Relaxed structures: I4/mmm TaNi2(112) on C2/m Al2O3(100)

4 cells of TaNi2(112) on 5 of Al2O3(100), with [3-1-1] along [011]; the film is strained by +2.4% and −0.1% in the plane and −0.7% along its normal. The learned potential PET-MAD placed the film on the substrate, for up to three pairs of terminations. DFT then relaxed up to 6 Å on each side of the interface, with the rest of the substrate held and the rest of the film rigid, and the same atoms of each slab alone.

The interface (80 Al, 48 Ni, 120 O and 24 Ta atoms), relaxed in r2SCAN+rVV10:
272
Lattice="2.9028 5.6097 0 -11.6114 5.6097 0 0 0 48" pbc="T T F"
O -1.451 1.139 7.405
O -7.258 4.311 7.43
O -4.355 4.311 7.43
O -1.452 4.311 7.43
O 1.451 4.311 7.43
O -10.16 6.749 7.405
O -7.257 6.749 7.405
O -4.354 6.749 7.405
O -1.451 6.749 7.405
O -7.258 9.92 7.43
Al -8.708 5.534 7.664
Al -5.805 5.534 7.664
Al -2.902 5.534 7.664
Al 0 5.534 7.664
Al -8.708 11.144 7.664
Al -4.354 2.719 8.244
Al -1.451 2.719 8.244
Al -10.159 8.329 8.244
Al -7.256 8.329 8.244
Al -4.354 8.329 8.244
O -2.902 2.703 9.259
O 0.001 2.703 9.259
O -8.708 8.312 9.259
O -5.805 8.312 9.259
O -2.902 8.312 9.259
O -8.708 5.559 9.483
O -5.805 5.559 9.483
O -2.902 5.559 9.483
O 0.001 5.559 9.483
O -8.708 11.168 9.483
Al -10.159 5.522 10.449
Al -7.256 5.522 10.449
Al -4.354 5.522 10.449
Al -1.451 5.522 10.449
Al 1.452 5.522 10.449
Al -2.902 2.798 11.14
Al 0.001 2.798 11.14
Al -8.708 8.408 11.14
Al -5.805 8.408 11.14
Al -2.902 8.408 11.14
O -7.256 3.965 11.233
O -4.354 3.965 11.233
O -1.451 3.965 11.233
O 1.452 3.965 11.233
O -7.256 9.575 11.233
O -1.451 1.454 11.338
O -10.159 7.064 11.338
O -7.256 7.064 11.338
O -4.353 7.064 11.338
O -1.451 7.064 11.338
O -2.903 2.636 13.086
O 0 2.636 13.086
O -8.709 8.245 13.086
O -5.806 8.245 13.086
O -2.903 8.245 13.086
O 0 0.106 13.215
O -8.709 5.715 13.215
O -5.806 5.715 13.215
O -2.903 5.715 13.215
O 0 5.715 13.215
Al -1.451 1.284 13.257
Al -10.16 6.894 13.257
Al -7.257 6.894 13.257
Al -4.354 6.894 13.257
Al -1.451 6.894 13.257
Al -5.806 4.162 14.024
Al -2.903 4.162 14.024
Al 0 4.162 14.024
Al -8.709 9.772 14.024
Al -5.806 9.772 14.024
O -7.257 4.113 15.006
O -4.354 4.113 15.006
O -1.451 4.113 15.006
O 1.451 4.113 15.006
O -7.257 9.722 15.006
O -1.451 1.406 15.115
O -10.16 7.016 15.115
O -7.257 7.016 15.115
O -4.354 7.016 15.115
O -1.451 7.016 15.115
Al 0 1.357 16.097
Al -8.709 6.966 16.097
Al -5.806 6.966 16.097
Al -2.903 6.966 16.097
Al 0 6.966 16.097
Al -7.257 4.235 16.865
Al -4.354 4.235 16.865
Al -1.451 4.235 16.865
Al 1.451 4.235 16.865
O -8.709 5.413 16.907
O -5.806 5.413 16.907
O -2.903 5.413 16.907
O 0 5.413 16.907
Al -7.257 9.845 16.865
O -8.709 11.023 16.907
O -5.806 2.883 17.035
O -2.903 2.883 17.035
O 0 2.883 17.035
O -8.709 8.493 17.035
O -5.806 8.493 17.035
O -7.257 4.061 18.788
O -4.354 4.061 18.788
O -1.451 4.061 18.788
O 1.451 4.061 18.788
O -7.257 9.671 18.788
O -1.451 1.531 18.916
O -10.16 7.141 18.916
O -7.257 7.141 18.916
O -4.354 7.141 18.916
O -1.451 7.141 18.916
Al -2.903 2.709 18.958
Al 0 2.709 18.958
Al -8.709 8.319 18.958
Al -5.806 8.319 18.958
Al -2.903 8.319 18.958
Al -10.16 5.587 19.726
Al -7.257 5.587 19.726
Al -4.354 5.587 19.726
Al -1.451 5.587 19.726
Al 1.451 5.587 19.726
O -8.709 5.538 20.708
O -5.806 5.538 20.708
O -2.903 5.538 20.708
O 0 5.538 20.708
O -8.709 11.148 20.708
O -5.806 2.831 20.817
O -2.903 2.831 20.817
O 0 2.831 20.817
O -8.709 8.441 20.817
O -5.806 8.441 20.817
Al -4.354 2.782 21.799
Al -1.451 2.782 21.799
Al -10.16 8.391 21.799
Al -7.257 8.391 21.799
Al -4.354 8.392 21.799
Al 0 0.05 22.567
O -1.451 1.228 22.609
Al -8.709 5.66 22.567
Al -5.806 5.66 22.567
Al -2.903 5.66 22.567
Al 0 5.66 22.567
O -10.16 6.838 22.609
O -7.257 6.838 22.609
O -4.354 6.838 22.609
O -1.451 6.838 22.609
O -7.257 4.308 22.737
O -4.354 4.308 22.737
O -1.451 4.308 22.737
O 1.451 4.308 22.737
O -7.257 9.918 22.737
O -8.709 5.492 24.494
O -5.804 5.482 24.494
O -2.898 5.48 24.498
O 0.002 5.484 24.498
O -8.709 11.097 24.498
O -5.802 2.959 24.613
O -2.897 2.955 24.603
O 0.002 2.955 24.615
O -8.708 8.574 24.629
O -5.807 8.576 24.6
Al -7.255 4.134 24.666
Al -4.35 4.128 24.669
Al -1.452 4.13 24.668
Al 1.449 4.133 24.662
Al -7.251 9.749 24.665
Al -2.891 1.409 25.417
Al 0.004 1.405 25.427
Al -8.714 7.018 25.432
Al -5.815 7.024 25.399
Al -2.89 7.014 25.417
O -1.445 1.373 26.41
O -10.165 6.97 26.418
O -7.254 6.975 26.394
O -4.361 6.998 26.363
O -1.434 6.999 26.396
O -7.256 4.247 26.539
O -4.349 4.212 26.543
O -1.461 4.22 26.539
O 1.441 4.242 26.529
O -7.231 9.869 26.532
Al -5.803 4.22 27.516
Al -0.008 4.22 27.516
Al -8.699 9.804 27.486
Al -8.698 4.238 27.55
Al -2.903 4.204 27.558
Al -4.35 7.013 28.193
Al -1.466 1.37 28.264
O -2.932 5.792 28.302
Al -1.446 6.949 28.252
Al -10.116 7.024 28.283
Al -7.266 7.087 28.253
O -8.713 8.245 28.276
O -5.785 8.267 28.331
O 0.006 0.13 28.39
O -2.872 2.647 28.443
O -0.021 2.641 28.357
O -5.804 5.779 28.372
O 0.009 5.77 28.372
O -2.905 8.267 28.36
O -8.679 5.761 28.481
Ni -0.51 3.2 30.217
Ni -8.126 10.689 30.2
Ni -6.274 6.001 30.301
Ni -2.422 7.975 30.265
Ni -0.298 5.782 30.733
Ni -6.046 8.564 30.715
Ni -4.579 4.502 30.87
Ni -10.47 7.279 30.895
Ta -2.795 2.722 31.215
Ta -8.605 5.545 31.194
Ta 1.571 4.133 31.387
Ta -4.229 6.945 31.482
Ni -1.026 1.006 31.795
Ni -8.219 7.983 31.8
Ni -6.811 3.848 31.858
Ni -2.402 5.136 31.88
Ni -0.619 3.419 32.599
Ni -6.482 6.265 32.638
Ni -2.033 7.633 32.593
Ni -7.853 10.458 32.575
Ta -0.229 5.916 33.149
Ta -6.048 8.739 33.138
Ta -4.568 4.494 33.209
Ta -10.344 7.303 33.228
Ni -2.769 2.757 33.805
Ni -8.582 5.541 33.816
Ni 1.577 4.164 33.869
Ni -4.25 6.969 33.919
Ni -0.924 1.021 34.435
Ni -8.18 8.026 34.434
Ni -6.741 3.817 34.455
Ni -2.387 5.232 34.456
Ta -0.594 3.479 35.119
Ta -6.404 6.278 35.133
Ta -2.025 7.681 35.127
Ta -7.836 10.481 35.121
Ni -4.569 4.532 35.733
Ni -0.215 5.935 35.733
Ni -10.375 7.337 35.733
Ni -6.021 8.74 35.733
Ni -2.754 2.791 36.419
Ni 1.6 4.193 36.419
Ni -8.56 5.596 36.419
Ni -4.205 6.998 36.419
Ta -0.932 1.047 37.005
Ta -6.737 3.852 37.005
Ta -2.383 5.255 37.005
Ta -8.189 8.059 37.005
Ni -0.564 3.508 37.64
Ni -6.37 6.313 37.64
Ni -2.016 7.716 37.64
Ni -7.822 10.521 37.64
Ni -4.55 4.577 38.282
Ni -0.196 5.98 38.282
Ni -10.356 7.382 38.282
Ni -6.002 8.785 38.282
Ta -2.716 2.843 38.971
Ta 1.638 4.245 38.971
Ta -8.522 5.648 38.971
Ta -4.168 7.05 38.971
Ni -0.914 1.1 39.626
Ni -6.72 3.905 39.626
Ni -2.366 5.307 39.626
Ni -8.172 8.112 39.626
Ni -0.454 3.59 40.148
Ni -6.26 6.395 40.148
Ni -1.905 7.797 40.148
Ni -7.711 10.602 40.148
Ta -4.558 4.61 40.671
Ta -0.203 6.012 40.671
Ta -10.363 7.415 40.671
Ta -6.009 8.817 40.671

The strained slab of I4/mmm TaNi2(112) alone (48 Ni and 24 Ta atoms), relaxed in r2SCAN+rVV10:
72
Lattice="2.9028 5.6097 0 -11.6114 5.6097 0 0 0 24" pbc="T T F"
Ni -0.546 3.342 6.844
Ni -6.35 6.143 6.844
Ni -1.997 7.548 6.844
Ni -7.801 10.349 6.844
Ni -4.555 4.441 7.236
Ni -0.202 5.845 7.236
Ni -10.363 7.246 7.237
Ni -6.007 8.647 7.236
Ta -2.749 2.747 7.861
Ta 1.605 4.149 7.86
Ta -8.555 5.552 7.86
Ta -4.2 6.954 7.86
Ni -0.871 1.021 8.195
Ni -6.677 3.826 8.194
Ni -2.322 5.228 8.194
Ni -8.128 8.033 8.194
Ni -0.644 3.442 9.191
Ni -6.451 6.248 9.191
Ni -2.096 7.649 9.191
Ni -7.902 10.455 9.19
Ta -4.529 4.535 9.633
Ta -0.175 5.937 9.634
Ta -10.335 7.34 9.634
Ta -5.981 8.742 9.633
Ni -2.786 2.771 10.376
Ni 1.569 4.173 10.376
Ni -8.591 5.575 10.376
Ni -4.237 6.978 10.376
Ni -0.888 1.054 10.867
Ni -6.693 3.859 10.867
Ni -2.339 5.262 10.867
Ni -8.145 8.066 10.867
Ta -0.567 3.504 11.631
Ta -6.372 6.308 11.631
Ta -2.018 7.711 11.631
Ta -7.824 10.516 11.631
Ni -4.539 4.565 12.219
Ni -0.185 5.968 12.219
Ni -10.345 7.37 12.219
Ni -5.99 8.772 12.219
Ni -2.724 2.824 12.904
Ni 1.631 4.226 12.904
Ni -8.529 5.628 12.904
Ni -4.175 7.031 12.904
Ta -0.901 1.08 13.49
Ta -6.707 3.885 13.49
Ta -2.353 5.287 13.49
Ta -8.158 8.092 13.49
Ni -0.534 3.541 14.125
Ni -6.34 6.346 14.125
Ni -1.985 7.748 14.125
Ni -7.791 10.553 14.125
Ni -4.52 4.61 14.768
Ni -0.165 6.012 14.768
Ni -10.325 7.415 14.768
Ni -5.971 8.817 14.768
Ta -2.686 2.875 15.457
Ta 1.668 4.278 15.457
Ta -8.492 5.68 15.457
Ta -4.138 7.083 15.457
Ni -0.884 1.132 16.111
Ni -6.69 3.937 16.111
Ni -2.335 5.339 16.111
Ni -8.141 8.144 16.111
Ni -0.423 3.622 16.633
Ni -6.229 6.427 16.633
Ni -1.875 7.83 16.633
Ni -7.681 10.634 16.633
Ta -4.527 4.642 17.156
Ta -0.173 6.045 17.156
Ta -10.333 7.447 17.156
Ta -5.979 8.85 17.156
